Relaxed surfaces of Fe5ZnAl9 (I4)

Miller indices refer to the conventional cell with roughly a = 6.7 Å, c = 8.4 Å. A slab's termination, or an adsorbate's site, needn't be the most stable one. Unless it was free, the lattice is the bulk crystal's, which may come from another functional.

A (001) slab (54 Al, 30 Fe and 6 Zn atoms), relaxed in r2SCAN with the first 30 atoms held:
90
Lattice="9.4926 0 0 -0.0518 9.4566 0 0 0 25.2824" pbc="T T F"
Zn 4.746 0 11.318
Zn -0.026 4.728 11.318
Al 7.596 0.955 11.364
Al 0.948 1.883 11.364
Al 3.772 2.845 11.364
Al 6.617 3.773 11.364
Al 2.824 5.683 11.364
Al 5.669 6.612 11.364
Al 8.493 7.573 11.364
Al 1.845 8.502 11.364
Fe 0 0 12.609
Fe 4.72 4.728 12.609
Fe 2.832 0.954 12.684
Fe 5.692 1.901 12.681
Fe 8.521 2.827 12.681
Fe 1.888 3.774 12.684
Fe 7.552 5.682 12.684
Fe 0.92 6.629 12.681
Fe 3.749 7.556 12.681
Fe 6.609 8.503 12.684
Al 4.746 0 13.93
Al -0.026 4.728 13.93
Al 7.621 0.929 13.962
Al 0.922 1.859 13.965
Al 3.799 2.869 13.965
Al 6.592 3.799 13.962
Al 2.849 5.658 13.962
Al 5.642 6.587 13.965
Al 8.519 7.598 13.965
Al 1.82 8.527 13.962
Zn 0 0 7.091
Al 2.816 0.949 7.142
Al 5.688 1.918 7.141
Al 8.525 2.81 7.141
Al 1.904 3.78 7.142
Zn 4.72 4.728 7.091
Al 7.536 5.677 7.142
Al 0.916 6.646 7.141
Al 3.753 7.539 7.141
Al 6.625 8.508 7.142
Fe 4.746 0 8.314
Fe -0.026 4.728 8.314
Fe 7.577 0.953 8.426
Fe 0.946 1.903 8.424
Fe 3.775 2.825 8.424
Fe 6.637 3.775 8.426
Fe 2.804 5.681 8.426
Fe 5.666 6.631 8.424
Fe 8.495 7.554 8.424
Fe 1.864 8.503 8.426
Al 0 0 9.704
Al 2.874 0.93 9.735
Al 5.668 1.86 9.735
Al 8.545 2.869 9.735
Al 1.846 3.798 9.735
Al 4.72 4.728 9.704
Al 7.595 5.659 9.735
Al 0.895 6.588 9.735
Al 3.773 7.597 9.735
Al 6.567 8.526 9.735
Zn 0 0 15.538
Zn 4.72 4.728 15.538
Al 2.854 0.95 15.592
Al 5.692 1.879 15.592
Al 8.521 2.849 15.592
Al 1.866 3.778 15.592
Al 7.575 5.678 15.592
Al 0.919 6.608 15.592
Al 3.749 7.577 15.592
Al 6.586 8.507 15.592
Fe 4.746 0 16.935
Fe 7.571 0.953 16.948
Fe 0.945 1.909 16.944
Fe 3.775 2.819 16.944
Fe 6.643 3.775 16.948
Fe -0.026 4.728 16.935
Fe 2.798 5.681 16.948
Fe 5.666 6.637 16.944
Fe 8.495 7.548 16.944
Fe 1.87 8.504 16.948
Al 0 0 18.121
Al 4.72 4.728 18.121
Al 2.842 0.945 18.188
Al 5.682 1.892 18.189
Al 8.531 2.837 18.189
Al 1.878 3.784 18.188
Al 7.563 5.673 18.188
Al 0.91 6.62 18.189
Al 3.759 7.565 18.189
Al 6.599 8.512 18.188
